Relaxed structures: P63/mmc Mg(0001) on F-43m BP(110)

10 cells of Mg(0001) on 6 of BP(110), with [1-100] along [1-1-2]; the film is strained by +1.9% and −0.2% in the plane and −0.3% along its normal. The learned potential PET-MAD placed the film on the substrate, for up to three pairs of terminations. DFT then relaxed up to 6 Å on each side of the interface, with the rest of the substrate held and the rest of the film rigid, and the same atoms of each slab alone.

The interface (B84Mg50P84), relaxed in r2SCAN+rVV10:
218
Lattice="3.201 4.527 0 -12.8041 9.0539 0 0 0 48" pbc="T T F"
P 0 1.087 7.407
P -6.402 5.614 7.407
P -3.201 5.614 7.407
P 0 5.614 7.407
P -9.603 10.141 7.407
P -6.402 10.141 7.407
B -1.599 2.029 7.878
B -8.002 6.556 7.878
B -4.801 6.556 7.878
B -1.6 6.556 7.878
B -11.203 11.083 7.878
B -8.002 11.083 7.878
B 0 0.004 9.125
P -4.801 3.427 9.148
P -1.6 3.427 9.148
P 1.601 3.427 9.148
B -6.402 4.531 9.125
B -3.201 4.531 9.125
B 0 4.531 9.125
P -11.204 7.954 9.148
P -8.002 7.954 9.148
P -4.801 7.954 9.148
B -9.603 9.058 9.125
B -6.402 9.058 9.125
P 0.001 1.128 10.745
P -6.401 5.655 10.745
P -3.2 5.655 10.745
P 0.001 5.655 10.745
P -9.602 10.182 10.745
P -6.401 10.182 10.745
B -1.6 2.262 10.758
B -8.002 6.789 10.758
B -4.801 6.789 10.758
B -1.6 6.789 10.758
B -11.203 11.316 10.758
B -8.002 11.316 10.758
B 0 0 12.352
P -4.802 3.395 12.352
P -1.601 3.395 12.352
P 1.6 3.395 12.352
B -6.402 4.527 12.352
B -3.201 4.527 12.352
B 0 4.527 12.352
P -11.204 7.922 12.352
P -8.003 7.922 12.352
P -4.802 7.922 12.352
B -9.603 9.054 12.352
B -6.402 9.054 12.352
P 0 1.132 13.952
B -1.601 2.263 13.952
B 1.601 2.263 13.952
P -6.402 5.659 13.952
P -3.201 5.659 13.952
P 0 5.659 13.952
B -8.003 6.79 13.952
B -4.802 6.79 13.952
B -1.601 6.79 13.952
P -9.603 10.186 13.952
P -6.402 10.186 13.952
B -8.003 11.317 13.952
B 0 0 15.553
P -4.802 3.395 15.553
P -1.601 3.395 15.553
P 1.6 3.395 15.553
B -6.402 4.527 15.553
B -3.201 4.527 15.553
B 0 4.527 15.553
P -11.204 7.922 15.553
P -8.003 7.922 15.553
P -4.802 7.922 15.553
B -9.603 9.054 15.553
B -6.402 9.054 15.553
P 0 1.132 17.153
B -1.601 2.263 17.153
B 1.601 2.263 17.153
P -6.402 5.659 17.153
P -3.201 5.659 17.153
P 0 5.659 17.153
B -8.003 6.79 17.153
B -4.802 6.79 17.153
B -1.601 6.79 17.153
P -9.603 10.186 17.153
P -6.402 10.186 17.153
B -8.003 11.317 17.153
B 0 0 18.754
P -4.802 3.395 18.754
P -1.601 3.395 18.754
P 1.6 3.395 18.754
B -6.402 4.527 18.754
B -3.201 4.527 18.754
B 0 4.527 18.754
P -11.204 7.922 18.754
P -8.003 7.922 18.754
P -4.802 7.922 18.754
B -9.603 9.054 18.754
B -6.402 9.054 18.754
P 0 1.132 20.354
B -1.601 2.263 20.354
B 1.601 2.263 20.354
P -6.402 5.659 20.354
P -3.201 5.659 20.354
P 0 5.659 20.354
B -8.003 6.79 20.354
B -4.802 6.79 20.354
B -1.601 6.79 20.354
P -9.603 10.186 20.354
P -6.402 10.186 20.354
B -8.003 11.317 20.354
B 0 0 21.955
P -4.802 3.395 21.955
P -1.601 3.395 21.955
P 1.6 3.395 21.955
B -6.402 4.527 21.955
B -3.201 4.527 21.955
B 0 4.527 21.955
P -11.204 7.922 21.955
P -8.003 7.922 21.955
P -4.802 7.922 21.955
B -9.603 9.054 21.955
B -6.402 9.054 21.955
B 1.601 2.261 23.549
P 0 1.131 23.558
B -1.603 2.26 23.555
P -6.401 5.661 23.564
P -3.199 5.658 23.56
P -0.003 5.657 23.557
B -8.003 6.79 23.559
B -4.799 6.792 23.557
B -1.601 6.792 23.554
P -9.602 10.185 23.555
P -6.402 10.183 23.562
B -8.002 11.316 23.55
P 1.596 3.395 25.143
P -11.202 7.921 25.148
P -4.799 3.394 25.158
P -1.6 3.383 25.162
B -6.397 4.535 25.175
B -3.196 4.519 25.161
B -0.003 4.518 25.152
P -8.007 7.918 25.166
P -4.795 7.927 25.162
B -6.404 9.046 25.17
B -9.605 9.055 25.159
B -9.603 13.573 25.158
B 1.594 2.265 26.727
B -1.581 6.768 26.737
B -8.009 11.307 26.73
P 0.003 1.122 26.772
B -1.604 2.234 26.754
P 0.002 5.625 26.771
P -6.398 5.674 26.796
P -3.186 5.652 26.77
B -8.021 6.781 26.768
B -4.784 6.786 26.752
P -9.614 10.206 26.756
P -6.415 10.177 26.783
P 1.593 3.389 28.347
B -3.17 4.496 28.342
P -11.17 7.914 28.325
P -4.8 7.976 28.337
B -9.654 9.105 28.328
P -1.576 3.339 28.394
B -6.357 4.54 28.365
B -0.001 4.503 28.376
P -1.589 7.902 28.353
P -8.069 7.964 28.35
B -6.427 9.043 28.368
B -9.605 13.558 28.36
Mg -1.489 5.73 29.795
Mg -4.61 5.828 29.773
Mg 1.506 5.584 29.949
Mg -11.555 10.455 29.876
Mg -6.41 10.777 30.044
Mg -6.669 7.673 30.448
Mg -9.298 12.224 30.447
Mg -3.171 3.538 30.559
Mg -3.792 8.85 30.605
Mg -9.134 9.193 30.618
Mg 0.09 3.578 32.517
Mg -0.187 0.46 32.832
Mg -2.407 5.457 32.828
Mg -5.198 4.053 32.917
Mg -7.872 5.994 32.878
Mg -4.93 7.202 32.876
Mg -10.461 7.671 32.86
Mg -10.181 10.846 32.925
Mg -2.718 2.111 32.958
Mg -7.455 9.131 32.977
Mg 0.886 1.939 35.422
Mg -1.675 3.749 35.422
Mg 1.206 5.108 35.422
Mg -4.235 5.56 35.422
Mg -1.354 6.918 35.422
Mg -6.796 7.371 35.422
Mg -3.915 8.729 35.422
Mg -9.357 9.182 35.422
Mg -6.476 10.54 35.422
Mg -9.037 12.351 35.422
Mg -0.165 0.449 38.009
Mg -2.725 2.26 38.009
Mg 0.156 3.618 38.009
Mg -5.286 4.071 38.009
Mg -2.405 5.429 38.009
Mg -7.847 5.882 38.009
Mg -4.966 7.24 38.009
Mg -10.408 7.692 38.009
Mg -7.527 9.05 38.009
Mg -10.088 10.861 38.009
Mg 0.887 1.938 40.615
Mg -1.674 3.748 40.615
Mg 1.207 5.107 40.615
Mg -4.235 5.559 40.615
Mg -1.354 6.917 40.615
Mg -6.796 7.37 40.615
Mg -3.915 8.728 40.615
Mg -9.357 9.181 40.615
Mg -6.476 10.539 40.615
Mg -9.036 12.35 40.615

The strained slab of P63/mmc Mg(0001) alone (Mg50), relaxed in r2SCAN+rVV10:
50
Lattice="3.201 4.527 0 -12.8041 9.0539 0 0 0 24" pbc="T T F"
Mg 0.888 1.901 6.811
Mg -1.675 3.711 6.814
Mg 1.207 5.07 6.81
Mg -4.237 5.523 6.808
Mg -1.355 6.879 6.811
Mg -6.792 7.333 6.81
Mg -3.915 8.69 6.81
Mg -9.355 9.144 6.813
Mg -6.474 10.504 6.809
Mg -9.036 12.313 6.81
Mg -0.16 0.42 9.416
Mg -2.722 2.228 9.418
Mg 0.161 3.587 9.416
Mg -5.28 4.042 9.416
Mg -2.401 5.399 9.417
Mg -7.84 5.852 9.415
Mg -4.959 7.211 9.418
Mg -10.404 7.663 9.417
Mg -7.523 9.019 9.417
Mg -10.082 10.832 9.416
Mg 0.887 1.9 11.999
Mg -1.674 3.711 11.999
Mg 1.207 5.069 11.999
Mg -4.235 5.521 11.999
Mg -1.354 6.88 11.999
Mg -6.796 7.332 11.999
Mg -3.915 8.69 11.999
Mg -9.356 9.143 11.999
Mg -6.476 10.501 11.999
Mg -9.036 12.312 11.999
Mg -0.164 0.41 14.585
Mg -2.725 2.221 14.585
Mg 0.156 3.579 14.585
Mg -5.285 4.032 14.585
Mg -2.405 5.39 14.585
Mg -7.846 5.843 14.585
Mg -4.965 7.201 14.585
Mg -10.407 7.654 14.585
Mg -7.526 9.012 14.585
Mg -10.087 10.822 14.585
Mg 0.887 1.899 17.192
Mg -1.673 3.71 17.192
Mg 1.207 5.068 17.192
Mg -4.234 5.521 17.192
Mg -1.353 6.879 17.192
Mg -6.795 7.331 17.192
Mg -3.914 8.689 17.192
Mg -9.356 9.142 17.192
Mg -6.475 10.5 17.192
Mg -9.036 12.311 17.192
